Relaxed surfaces of CdIn3Li4 (Im-3m)

Miller indices refer to the conventional cell with roughly a = 6.8 Å. A slab's termination, or an adsorbate's site, needn't be the most stable one. Unless it was free, the lattice is the bulk crystal's, which may come from another functional.

A (110) slab (3 Cd, 9 In and 12 Li atoms), relaxed in r2SCAN+rVV10 with the first 8 atoms held:
24
Lattice="5.7602 0 0 -1.9201 5.4308 0 0 0 26.1379" pbc="T T F"
Li 0.96 1.358 11.893
In 3.84 1.358 11.893
In 0 4.073 11.893
Li 2.88 4.073 11.893
Cd 0 0 14.245
Li 2.88 0 14.245
Li -0.96 2.715 14.245
In 1.92 2.715 14.245
Li 0.972 1.375 6.819
Li 2.868 4.056 6.819
In 3.833 1.362 7.244
In 0.007 4.068 7.244
In 0 0 9.294
Cd 1.92 2.715 9.356
Li 2.88 0 9.642
Li -0.96 2.715 9.642
Li 0.96 1.358 16.498
Li 2.88 4.073 16.498
In 3.871 1.336 16.8
In -0.031 4.095 16.8
Cd 1.92 2.715 18.794
In 0 0 18.923
Li 2.88 0 19.315
Li -0.96 2.715 19.315

A (100) slab (4 Cd, 12 In and 16 Li atoms), relaxed in r2SCAN+rVV10 with the first 16 atoms held:
32
Lattice="6.6513 0 0 0 6.6513 0 0 0 26.0198" pbc="T T F"
Li 1.663 1.663 10.516
Li 4.988 1.663 10.516
Li 1.663 4.988 10.516
Li 4.988 4.988 10.516
Cd 0 0 12.178
In 3.326 0 12.178
In 0 3.326 12.178
In 3.326 3.326 12.178
Li 1.663 1.663 13.841
Li 4.988 1.663 13.841
Li 1.663 4.988 13.841
Li 4.988 4.988 13.841
In 0 0 15.504
In 3.326 0 15.504
In 0 3.326 15.504
Cd 3.326 3.326 15.504
Li 1.683 1.683 7.252
Li 4.968 1.683 7.252
Li 1.683 4.968 7.252
Li 4.968 4.968 7.252
In 0 0 8.829
In 3.326 0 8.828
In 0 3.326 8.828
Cd 3.326 3.326 8.885
Li 1.672 1.672 17.16
Li 4.979 1.672 17.16
Li 1.672 4.979 17.16
Li 4.979 4.979 17.16
Cd 0 0 18.805
In 3.326 0 18.893
In 0 3.326 18.893
In 3.326 3.326 18.897

A (211) slab (4 Cd, 12 In and 16 Li atoms), relaxed in r2SCAN+rVV10 with the first 12 atoms held:
32
Lattice="5.7602 0 0 0 9.4063 0 0 0 25.2415" pbc="T T F"
In 0 0 11.263
Li 2.88 0 11.263
Cd 0 4.703 11.263
Li 2.88 4.703 11.263
Li 0.96 2.352 12.621
In 3.84 2.352 12.621
Li 0.96 7.055 12.621
In 3.84 7.055 12.621
Cd 1.92 0 13.978
Li 4.8 0 13.978
In 1.92 4.703 13.978
Li 4.8 4.703 13.978
Li 2.612 7.076 6.91
In 5.457 7.077 7.353
Li 0.911 0.095 8.424
Li 0.914 4.591 8.413
In 3.829 4.828 8.587
Cd 3.8 9.253 8.674
In 2.157 2.343 9.738
In 1.872 7.023 9.734
Li 5.002 2.371 9.841
Li 4.813 7.042 10.122
Li 2.867 2.339 15.119
Li 2.679 7.074 15.4
In 0.048 2.32 15.508
In 5.523 7.046 15.503
Cd 3.881 4.55 16.568
In 3.852 0.125 16.655
Li 1.009 4.798 16.817
Li 1.006 9.294 16.829
In 2.223 2.374 17.888
Li 5.068 2.372 18.332

A (321) slab (6 Cd, 18 In and 24 Li atoms), relaxed in r2SCAN+rVV10 with the first 16 atoms held:
48
Lattice="5.7602 0 0 -1.9201 14.3684 0 0 0 24.157" pbc="T T F"
In 1.92 1.026 10.745
Li 4.8 1.026 10.745
Li 0.96 8.211 10.745
Cd 3.84 8.211 10.745
In 1.92 5.645 11.634
Li 4.8 5.645 11.634
Li 0.96 12.829 11.634
In 3.84 12.829 11.634
Cd 0 3.079 12.523
Li 2.88 3.079 12.523
Li -0.96 10.263 12.523
In 1.92 10.263 12.523
Li 0.96 0.513 13.412
In 3.84 0.513 13.412
In 0 7.697 13.412
Li 2.88 7.697 13.412
Li 0.785 11.391 6.987
Li 4.664 4.145 7.091
In 3.646 11.259 7.333
Cd 1.725 3.973 7.552
Li 2.876 1.37 7.917
Li -0.976 8.602 7.905
In -0.024 1.571 8.128
In 1.922 8.83 8.14
In 0.149 6.174 8.866
Li 3.02 6.19 8.924
Li -0.859 13.357 8.937
Cd 2.069 13.299 8.981
In -0.005 10.734 9.72
In 3.819 3.531 9.793
Li 2.889 10.776 10.037
Li 0.895 3.6 10.084
Li 1.008 5.089 14.099
Li 2.923 12.273 14.12
Cd 0.037 12.375 14.324
In 3.895 5.165 14.404
Li 0.791 9.752 15.21
Li 4.672 2.542 15.261
In 1.759 2.582 15.306
In 3.643 9.747 15.311
Cd 1.929 7.087 15.896
In 3.834 14.261 15.994
Li 2.845 0.123 16.254
Li -0.957 7.337 16.257
In 0.216 4.749 16.789
In 2.051 11.898 16.78
Li 3.069 4.574 17.144
Li -0.806 11.753 17.058
